Relaxed surfaces of WMoS8 (P-1)

Miller indices refer to the conventional cell with roughly a = 5.5 Å, b = 6.3 Å, c = 25.9 Å, alpha = 86.2°, beta = 92.1°, gamma = 90.1°. A slab's termination, or an adsorbate's site, needn't be the most stable one. Unless it was free, the lattice is the bulk crystal's, which may come from another functional.

A (001) slab (4 Mo, 32 S and 4 W atoms), relaxed in r2SCAN+D4 with the first 16 atoms held:
40
Lattice="5.5039 0 0 -0.0059 6.3445 0 0 0 37.4474" pbc="T T F"
S 4.044 0.21 13.422
S 3.672 4.569 13.852
S 1.771 4.441 14.603
S 5.327 0.949 14.834
S 4.253 1.929 16.281
S 1.837 4.418 16.659
S 1.831 6.326 17.422
S 3.769 0.578 17.756
S 3.886 3.72 19.691
S 0.313 4.316 20.025
S 0.308 6.224 20.789
S 3.401 2.369 21.166
S 2.327 3.349 22.614
S 0.373 6.202 22.844
S 3.976 6.074 23.596
S 3.61 4.088 24.026
S 5.298 1.433 7.37
S 2.555 3.018 7.374
S 5.294 4.607 7.371
S 2.549 6.189 7.377
W 3.475 1.433 8.932
Mo 0.71 3.021 8.924
W 3.472 4.602 8.933
Mo 0.703 6.192 8.929
S 5.304 1.442 10.482
S 2.549 3.015 10.488
S 5.299 4.603 10.489
S 2.543 6.188 10.482
S 5.105 1.283 26.959
S 2.35 2.856 26.965
S 5.106 4.454 26.965
S 2.349 6.04 26.958
Mo 1.44 1.277 28.523
W 4.179 2.865 28.516
Mo 1.442 4.45 28.519
W 4.176 6.04 28.514
S 5.099 1.28 30.073
S 2.356 2.865 30.077
S 5.099 4.453 30.07
S 2.355 6.036 30.076

A (001) slab (4 Mo, 32 S and 4 W atoms), relaxed in r2SCAN+D4 with the first 26 atoms held:
40
Lattice="5.5039 0 0 -0.0059 6.3445 0 0 0 38.6526" pbc="T T F"
S 3.61 4.088 11.704
S 5.105 1.283 14.638
S 2.35 2.856 14.644
S 5.106 4.454 14.644
S 2.349 6.04 14.637
Mo 1.44 1.277 16.202
W 4.179 2.865 16.195
Mo 1.442 4.45 16.197
W 4.176 6.04 16.193
S 5.099 4.453 17.749
S 5.099 1.28 17.752
S 2.356 2.865 17.756
S 2.355 6.036 17.755
S 1.437 1.277 20.904
S 4.18 2.866 20.896
S 1.437 4.451 20.901
S 4.176 6.04 20.898
Mo 5.095 1.28 22.455
W 2.357 2.865 22.458
Mo 5.096 4.454 22.451
W 2.354 6.035 22.46
S 1.431 1.276 24.009
S 4.186 2.874 24.009
S 1.431 4.448 24.015
S 4.182 6.035 24.015
S 2.926 1.643 26.948
S 3.867 3.57 7.347
S 0.283 4.251 7.621
S 0.227 6.162 8.373
S 3.421 2.295 8.897
S 2.333 3.324 10.299
S 0.366 6.164 10.427
S 3.993 6.061 11.242
S 2.537 6.014 27.411
S 0.66 5.911 28.226
S 4.204 2.407 28.354
S 3.116 3.436 29.756
S 0.799 5.913 30.28
S 0.749 1.48 31.032
S 2.67 2.16 31.306
